Relaxed crystal structures

BaIrIn2Pb2 (Pmma), relaxed in r2SCAN:
{"group": "Pmma", "cell": {"a": 8.838, "b": 4.392, "c": 8.568}, "sites": [["Ba", "2e", 0.25, 0, 0.3972], ["Ir", "2e", 0.25, 0, 0.8381], ["In", "2a", 0, 0, 0], ["In", "2f", 0.25, 0.5, 0.0504], ["Pb", "4j", 0.0673, 0.5, 0.7097]]}

LiBaIn4 (Pmma), relaxed in r2SCAN:
{"group": "Pmma", "cell": {"a": 8.732, "b": 4.571, "c": 8.307}, "sites": [["Ba", "2e", 0.25, 0, 0.3892], ["Li", "2e", 0.25, 0, 0.8127], ["In", "2a", 0, 0, 0], ["In", "2f", 0.25, 0.5, 0.0579], ["In", "4j", 0.0645, 0.5, 0.7222]]}

Li2MgIn3 (Pmma), relaxed in r2SCAN:
{"group": "Pmma", "cell": {"a": 9.55, "b": 3.194, "c": 8.145}, "sites": [["Mg", "2e", 0.25, 0, 0.4613], ["Li", "2e", 0.25, 0, 0.8277], ["Li", "2a", 0, 0, 0], ["In", "2f", 0.25, 0.5, 0.1311], ["In", "4j", 0.0297, 0.5, 0.6819]]}

LiMg2In3 (Pmma), relaxed in r2SCAN:
{"group": "Pmma", "cell": {"a": 9.911, "b": 3.168, "c": 8.327}, "sites": [["Mg", "2e", 0.25, 0, 0.4518], ["Li", "2e", 0.25, 0, 0.8176], ["Mg", "2a", 0, 0, 0], ["In", "2f", 0.25, 0.5, 0.1255], ["In", "4j", 0.0326, 0.5, 0.6757]]}

LiMg2HgIn2 (Pmma), relaxed in r2SCAN:
{"group": "Pmma", "cell": {"a": 9.574, "b": 3.178, "c": 8.279}, "sites": [["Mg", "2e", 0.25, 0, 0.4337], ["Li", "2e", 0.25, 0, 0.8144], ["Mg", "2a", 0, 0, 0], ["Hg", "2f", 0.25, 0.5, 0.1093], ["In", "4j", 0.0307, 0.5, 0.6761]]}

LiCdIn (Pmma), relaxed in r2SCAN:
{"group": "Pmma", "cell": {"a": 9.492, "b": 3.211, "c": 8.167}, "sites": [["Li", "2e", 0.25, 0, 0.4563], ["Cd", "2e", 0.25, 0, 0.8177], ["Li", "2a", 0, 0, 0], ["Cd", "2f", 0.25, 0.5, 0.1294], ["In", "4j", 0.0107, 0.5, 0.678]]}

LiMg2AgIn2 (Pmma), relaxed in r2SCAN:
{"group": "Pmma", "cell": {"a": 9.339, "b": 3.139, "c": 8.197}, "sites": [["Mg", "2e", 0.25, 0, 0.4354], ["Li", "2e", 0.25, 0, 0.8191], ["Mg", "2a", 0, 0, 0], ["Ag", "2f", 0.25, 0.5, 0.1231], ["In", "4j", 0.0263, 0.5, 0.6793]]}

LiMg2In3 (Pmma), relaxed in PBEsol:
{"group": "Pmma", "cell": {"a": 9.845, "b": 3.16, "c": 8.284}, "sites": [["Mg", "2e", 0.25, 0, 0.4513], ["Li", "2e", 0.25, 0, 0.8171], ["Mg", "2a", 0, 0, 0], ["In", "2f", 0.25, 0.5, 0.125], ["In", "4j", 0.0325, 0.5, 0.6757]]}

LiInGa (Pmma), relaxed in PBEsol:
{"group": "Pmma", "cell": {"a": 8.813, "b": 3.353, "c": 7.705}, "sites": [["Li", "2e", 0.25, 0, 0.459], ["Ga", "2e", 0.25, 0, 0.8263], ["Li", "2a", 0, 0, 0], ["Ga", "2f", 0.25, 0.5, 0.1102], ["In", "4j", 0.0145, 0.5, 0.6868]]}

Li2In3Al (Pmma), relaxed in r2SCAN:
{"group": "Pmma", "cell": {"a": 9.202, "b": 3.436, "c": 7.914}, "sites": [["Li", "2e", 0.25, 0, 0.4517], ["Al", "2e", 0.25, 0, 0.8137], ["Li", "2a", 0, 0, 0], ["In", "2f", 0.25, 0.5, 0.1162], ["In", "4j", 0.025, 0.5, 0.6815]]}

LiMgIn (Pmma), relaxed in PBEsol:
{"group": "Pmma", "cell": {"a": 9.487, "b": 3.137, "c": 8.25}, "sites": [["In", "2e", 0.25, 0, 0.4733], ["Li", "2e", 0.25, 0, 0.8267], ["In", "2a", 0, 0, 0], ["Li", "2f", 0.25, 0.5, 0.1348], ["Mg", "4j", 0.015, 0.5, 0.6818]]}

LiZnIn (Pmma), relaxed in r2SCAN:
{"group": "Pmma", "cell": {"a": 8.968, "b": 3.089, "c": 7.765}, "sites": [["Li", "2e", 0.25, 0, 0.4541], ["Zn", "2e", 0.25, 0, 0.8322], ["Li", "2a", 0, 0, 0], ["Zn", "2f", 0.25, 0.5, 0.1137], ["In", "4j", 0.0142, 0.5, 0.687]]}
